Relaxed surfaces of P9Ti8 (P-3m1)

Miller indices refer to the conventional cell with roughly a = 3.5 Å, c = 25.5 Å. A slab's termination, or an adsorbate's site, needn't be the most stable one. Unless it was free, the lattice is the bulk crystal's, which may come from another functional.

A (0001) slab with O added as an adsorbate (OP27Ti24), relaxed in RPBE with the first 27 atoms held:
52
Lattice="0 6.0961 0 -5.2794 3.048 0 0 0 38.364" pbc="T T F"
P 0 0 6.169
P -1.76 3.048 6.169
P -3.52 6.096 6.169
Ti -3.52 2.032 7.457
Ti 0 2.032 7.457
Ti -1.76 5.08 7.457
P -1.76 1.016 9.093
P -3.52 4.064 9.093
P 0 4.064 9.093
Ti -3.52 2.032 10.626
Ti 0 2.032 10.626
Ti -1.76 5.08 10.626
P 0 0 12.026
P -1.76 3.048 12.026
P -3.52 6.096 12.026
Ti -1.76 1.016 13.409
Ti -3.52 4.064 13.409
Ti 0 4.064 13.409
P -3.52 2.032 14.982
P 0 2.032 14.982
P -1.76 5.08 14.982
Ti -1.76 1.016 16.556
Ti -3.52 4.064 16.556
Ti 0 4.064 16.556
P 0 0 17.932
P -1.76 3.048 17.932
P -3.52 6.096 17.932
Ti -3.519 2.033 19.307
Ti -5.279 5.08 19.307
Ti -1.76 5.08 19.306
P -1.76 1.016 20.881
P -3.519 4.065 20.881
P 0 4.063 20.881
Ti -3.519 2.037 22.455
Ti -5.275 5.078 22.455
Ti -1.762 5.079 22.458
P 0 0 23.836
P -1.758 3.046 23.831
P -3.52 6.099 23.831
Ti -3.511 4.069 25.236
Ti -0.002 4.057 25.22
Ti -1.767 7.114 25.22
P -3.547 2.072 26.766
P -5.258 5.036 26.766
P -1.764 5.078 26.78
Ti -1.817 1.077 28.31
Ti -5.255 7.032 28.31
Ti -3.535 4.055 28.554
P -1.636 2.98 29.695
P -3.517 6.237 29.695
P -0.266 5.942 29.785
O -4.282 3.624 30.415

A (0001) slab with O added as an adsorbate (OP27Ti24), relaxed in RPBE with the first 27 atoms held:
52
Lattice="0 6.0961 0 -5.2794 3.048 0 0 0 38.364" pbc="T T F"
P 0 0 6.169
P -1.76 3.048 6.169
P -3.52 6.096 6.169
Ti -3.52 2.032 7.457
Ti 0 2.032 7.457
Ti -1.76 5.08 7.457
P -1.76 1.016 9.093
P -3.52 4.064 9.093
P 0 4.064 9.093
Ti -3.52 2.032 10.626
Ti 0 2.032 10.626
Ti -1.76 5.08 10.626
P 0 0 12.026
P -1.76 3.048 12.026
P -3.52 6.096 12.026
Ti -1.76 1.016 13.409
Ti -3.52 4.064 13.409
Ti 0 4.064 13.409
P -3.52 2.032 14.982
P 0 2.032 14.982
P -1.76 5.08 14.982
Ti -1.76 1.016 16.556
Ti -3.52 4.064 16.556
Ti 0 4.064 16.556
P 0 0 17.932
P -1.76 3.048 17.932
P -3.52 6.096 17.932
Ti -3.52 2.032 19.308
Ti 0 2.032 19.308
Ti -1.76 5.08 19.308
P -1.759 1.015 20.884
P -3.519 4.065 20.885
P 0 4.064 20.885
Ti -3.522 2.034 22.455
Ti -0.003 2.032 22.455
Ti -1.762 5.083 22.455
P -5.276 3.046 23.85
P -1.764 3.048 23.834
P -3.522 6.1 23.834
Ti -1.771 1.022 25.212
Ti -0.009 4.041 25.214
Ti -3.504 4.084 25.214
P -3.581 2.067 26.809
P -5.275 5.029 26.815
P -1.714 5.102 26.815
Ti -1.863 1.076 28.258
Ti -0.05 3.959 28.337
Ti -3.454 4.16 28.337
P -1.801 2.973 29.824
P -3.475 6.169 29.824
P -4.037 2.331 30.192
O -4.469 2.58 31.603

A (0001) slab with CH3 added as an adsorbate (CH3P27Ti24), relaxed in RPBE with the first 27 atoms held:
55
Lattice="0 6.0961 0 -5.2794 3.048 0 0 0 38.364" pbc="T T F"
P 0 0 6.169
P -1.76 3.048 6.169
P -3.52 6.096 6.169
Ti -3.52 2.032 7.457
Ti 0 2.032 7.457
Ti -1.76 5.08 7.457
P -1.76 1.016 9.093
P -3.52 4.064 9.093
P 0 4.064 9.093
Ti -3.52 2.032 10.626
Ti 0 2.032 10.626
Ti -1.76 5.08 10.626
P 0 0 12.026
P -1.76 3.048 12.026
P -3.52 6.096 12.026
Ti -1.76 1.016 13.409
Ti -3.52 4.064 13.409
Ti 0 4.064 13.409
P -3.52 2.032 14.982
P 0 2.032 14.982
P -1.76 5.08 14.982
Ti -1.76 1.016 16.556
Ti -3.52 4.064 16.556
Ti 0 4.064 16.556
P 0 0 17.932
P -1.76 3.048 17.932
P -3.52 6.096 17.932
Ti -3.519 2.032 19.31
Ti 0 2.032 19.31
Ti -1.76 5.08 19.31
P -1.76 1.016 20.885
P -3.519 4.064 20.885
P 0 4.064 20.885
Ti -3.518 2.031 22.461
Ti 0 2.034 22.461
Ti -1.762 5.079 22.461
P 0 0 23.846
P -1.76 3.048 23.839
P -3.52 6.096 23.839
Ti -1.774 1.024 25.235
Ti 0 4.048 25.235
Ti -3.505 4.072 25.235
P -3.545 2.047 26.783
P 0 2.003 26.783
P -1.735 5.095 26.783
Ti -1.782 1.029 28.402
Ti 0 4.038 28.402
Ti -3.497 4.077 28.402
P -1.76 3.048 29.725
P -3.52 6.096 29.725
P 0 0 29.78
C 0 0 31.634
H 0 1.038 31.991
H -4.38 2.529 31.991
H -0.899 5.577 31.991
